Relaxed crystal structures

ScRuMoO6 (P-421m), relaxed in r2SCAN:
{"group": "P-42_1m", "cell": {"a": 4.77, "c": 8.802}, "sites": [["Sc", "2c", 0, 0.5, 0.0889], ["Ru", "2c", 0, 0.5, 0.4317], ["Mo", "2c", 0, 0.5, 0.7368], ["O", "4e", 0.1883, 0.6883, 0.9014], ["O", "4e", 0.2145, 0.7145, 0.27], ["O", "4e", 0.2151, 0.7151, 0.5849]]}

ScRuMoO6 (P42nm), relaxed in r2SCAN:
{"group": "P4_2nm", "cell": {"a": 4.698, "c": 9.19}, "sites": [["Mo", "2a", 0, 0, 0], ["Ru", "2a", 0, 0, 0.3401], ["Sc", "2a", 0, 0, 0.6645], ["O", "4c", 0.3153, 0.3153, 0.6662], ["O", "4c", 0.2908, 0.2908, 0.9977], ["O", "4c", 0.2966, 0.2966, 0.3544]]}

ScRuMoO6 (P21/c), relaxed in r2SCAN:
{"group": "P2_1/n", "cell": {"a": 16.918, "b": 5.009, "c": 4.676, "beta": 89.95}, "sites": [["Sc", "4e", 0.0552, 0.2669, 0.0171], ["Mo", "4e", 0.3784, 0.2637, -0.0006], ["Ru", "4e", 0.7131, 0.3075, 0.0117], ["O", "4e", 0.1273, 0.4061, 0.3188], ["O", "4e", 0.1304, 0.0383, 0.7764], ["O", "4e", 0.4536, 0.392, 0.2361], ["O", "4e", 0.4545, 0.0982, 0.7308], ["O", "4e", 0.7933, 0.4627, 0.2633], ["O", "4e", 0.79, 0.1435, 0.7406]]}

ScRuMoO6 (C2), relaxed in r2SCAN:
{"group": "C2", "cell": {"a": 4.776, "b": 8.659, "c": 4.864, "beta": 92.46}, "sites": [["Sc", "2a", 0, 0, 0], ["Ru", "2b", 0, 0.3185, 0.5], ["Mo", "2b", 0, 0.6782, 0.5], ["O", "4c", 0.1655, 0.8221, 0.7499], ["O", "4c", 0.1671, 0.4991, 0.7075], ["O", "4c", 0.179, 0.1617, 0.7428]]}

ScRuMoO6 (Cmm2), relaxed in r2SCAN:
{"group": "Cmm2", "cell": {"a": 6.672, "b": 6.645, "c": 9.116}, "sites": [["Sc", "2a", 0, 0, 0], ["Mo", "2a", 0, 0, 0.3367], ["Mo", "2a", 0, 0, 0.6681], ["Sc", "2b", 0, 0.5, 0.1651], ["Ru", "2b", 0, 0.5, 0.5085], ["Ru", "2b", 0, 0.5, 0.8273], ["O", "4e", 0, 0.307, 0.9912], ["O", "4e", 0, 0.287, 0.3528], ["O", "4e", 0, 0.2922, 0.6658], ["O", "4d", 0.19, 0, 0.1843], ["O", "4d", 0.2004, 0, 0.5001], ["O", "4d", 0.2033, 0, 0.8137]]}

ScRuMoO6 (Cmm2), no spin, relaxed in r2SCAN:
{"group": "Cmm2", "cell": {"a": 6.723, "b": 6.717, "c": 8.93}, "sites": [["Sc", "2a", 0, 0, 0], ["Mo", "2a", 0, 0, 0.34], ["Mo", "2a", 0, 0, 0.6666], ["Sc", "2b", 0, 0.5, 0.1593], ["Ru", "2b", 0, 0.5, 0.5152], ["Ru", "2b", 0, 0.5, 0.8137], ["O", "4e", 0, 0.3081, 0.9818], ["O", "4e", 0, 0.2895, 0.3523], ["O", "4e", 0, 0.2832, 0.6605], ["O", "4d", 0.1898, 0, 0.1829], ["O", "4d", 0.203, 0, 0.4997], ["O", "4d", 0.2026, 0, 0.8103]]}

ScRuMoO6 (P-421m), relaxed in r2SCAN:
{"group": "P-42_1m", "cell": {"a": 4.703, "c": 36.466}, "sites": [["Ru", "2c", 0, 0.5, 0.0201], ["Ru", "2c", 0, 0.5, 0.1026], ["Mo", "2c", 0, 0.5, 0.1781], ["Sc", "2c", 0, 0.5, 0.2632], ["Mo", "2c", 0, 0.5, 0.35], ["Sc", "2c", 0, 0.5, 0.4354], ["Mo", "2c", 0, 0.5, 0.523], ["Sc", "2c", 0, 0.5, 0.6072], ["Mo", "2c", 0, 0.5, 0.6931], ["Sc", "2c", 0, 0.5, 0.7785], ["Ru", "2c", 0, 0.5, 0.861], ["Ru", "2c", 0, 0.5, 0.9385], ["O", "4e", 0.1972, 0.6972, 0.0609], ["O", "4e", 0.2119, 0.7119, 0.1421], ["O", "4e", 0.1897, 0.6897, 0.2194], ["O", "4e", 0.2055, 0.7055, 0.3115], ["O", "4e", 0.1904, 0.6904, 0.3899], ["O", "4e", 0.2137, 0.7137, 0.4821], ["O", "4e", 0.1926, 0.6926, 0.5625], ["O", "4e", 0.2044, 0.7044, 0.6538], ["O", "4e", 0.1912, 0.6912, 0.7318], ["O", "4e", 0.2117, 0.7117, 0.8216], ["O", "4e", 0.2085, 0.7085, 0.8991], ["O", "4e", 0.2001, 0.7001, 0.9795]]}

ScRuMoO6 (Pmmn), relaxed in r2SCAN:
{"group": "Pmmn", "origin": 1, "cell": {"a": 6.789, "b": 6.739, "c": 8.794}, "sites": [["Sc", "2a", 0, 0, 0.0033], ["Ru", "2a", 0, 0, 0.3539], ["Mo", "2a", 0, 0, 0.656], ["Sc", "2b", 0, 0.5, 0.8226], ["Ru", "2b", 0, 0.5, 0.4899], ["Mo", "2b", 0, 0.5, 0.1761], ["O", "4e", 0, 0.1882, 0.8208], ["O", "4e", 0, 0.2134, 0.19], ["O", "4e", 0, 0.2135, 0.508], ["O", "4f", 0.3122, 0, 0.9832], ["O", "4f", 0.2918, 0, 0.3473], ["O", "4f", 0.2839, 0, 0.6667]]}

ScRuMoO6 (P-421m), relaxed in r2SCAN:
{"group": "P-42_1m", "cell": {"a": 4.696, "c": 9.219}, "sites": [["Mo", "2c", 0, 0.5, 0.0836], ["Ru", "2c", 0, 0.5, 0.4238], ["Sc", "2c", 0, 0.5, 0.7408], ["O", "4e", 0.1839, 0.6839, 0.2444], ["O", "4e", 0.2068, 0.7068, 0.5812], ["O", "4e", 0.2055, 0.7055, 0.9331]]}

ScTiNbO6 (P-421m), no spin, relaxed in r2SCAN:
{"group": "P-42_1m", "cell": {"a": 4.702, "c": 9.247}, "sites": [["Sc", "2c", 0, 0.5, 0.0866], ["Ti", "2c", 0, 0.5, 0.4189], ["Nb", "2c", 0, 0.5, 0.7485], ["O", "4e", 0.1913, 0.6913, 0.9045], ["O", "4e", 0.1986, 0.6986, 0.2665], ["O", "4e", 0.1964, 0.6964, 0.5786]]}

ScTiNbO6 (Pmmn), no spin, relaxed in r2SCAN:
{"group": "Pmmn", "origin": 1, "cell": {"a": 6.658, "b": 6.651, "c": 9.251}, "sites": [["Sc", "2a", 0, 0, 0.0036], ["Ti", "2a", 0, 0, 0.3396], ["Nb", "2a", 0, 0, 0.6684], ["Sc", "2b", 0, 0.5, 0.8303], ["Ti", "2b", 0, 0.5, 0.5092], ["Nb", "2b", 0, 0.5, 0.1677], ["O", "4e", 0, 0.1923, 0.8219], ["O", "4e", 0, 0.1977, 0.1832], ["O", "4e", 0, 0.1957, 0.4986], ["O", "4f", 0.3087, 0, 0.9872], ["O", "4f", 0.3008, 0, 0.3486], ["O", "4f", 0.304, 0, 0.6617]]}

ScRuMoO6 (Pc), relaxed in r2SCAN:
{"group": "Pc", "cell": {"a": 8.863, "b": 4.783, "c": 5.61, "beta": 122.31}, "sites": [["Sc", "2a", 0, 0.2558, 0], ["Ru", "2a", 0.3353, 0.2386, -0.0281], ["Mo", "2a", 0.6437, 0.2594, 0.0258], ["O", "2a", 0.2384, 0.0395, 0.1708], ["O", "2a", 0.1003, 0.4261, 0.7793], ["O", "2a", 0.564, 0.0262, 0.2184], ["O", "2a", 0.4277, 0.4702, 0.7731], ["O", "2a", 0.8651, 0.0779, 0.1883], ["O", "2a", 0.7377, 0.4669, 0.8118]]}

ScRuMoO6 (P-421m), relaxed in r2SCAN:
{"group": "P-42_1m", "cell": {"a": 4.726, "c": 18.072}, "sites": [["Mo", "2c", 0, 0.5, 0.1132], ["Sc", "2c", 0, 0.5, 0.2843], ["Sc", "2c", 0, 0.5, 0.4564], ["Mo", "2c", 0, 0.5, 0.6281], ["Ru", "2c", 0, 0.5, 0.8014], ["Ru", "2c", 0, 0.5, 0.9649], ["O", "4e", 0.2135, 0.7135, 0.0418], ["O", "4e", 0.1995, 0.6995, 0.1954], ["O", "4e", 0.2106, 0.7106, 0.3715], ["O", "4e", 0.1915, 0.6915, 0.5508], ["O", "4e", 0.1825, 0.6825, 0.7112], ["O", "4e", 0.2054, 0.7054, 0.882]]}
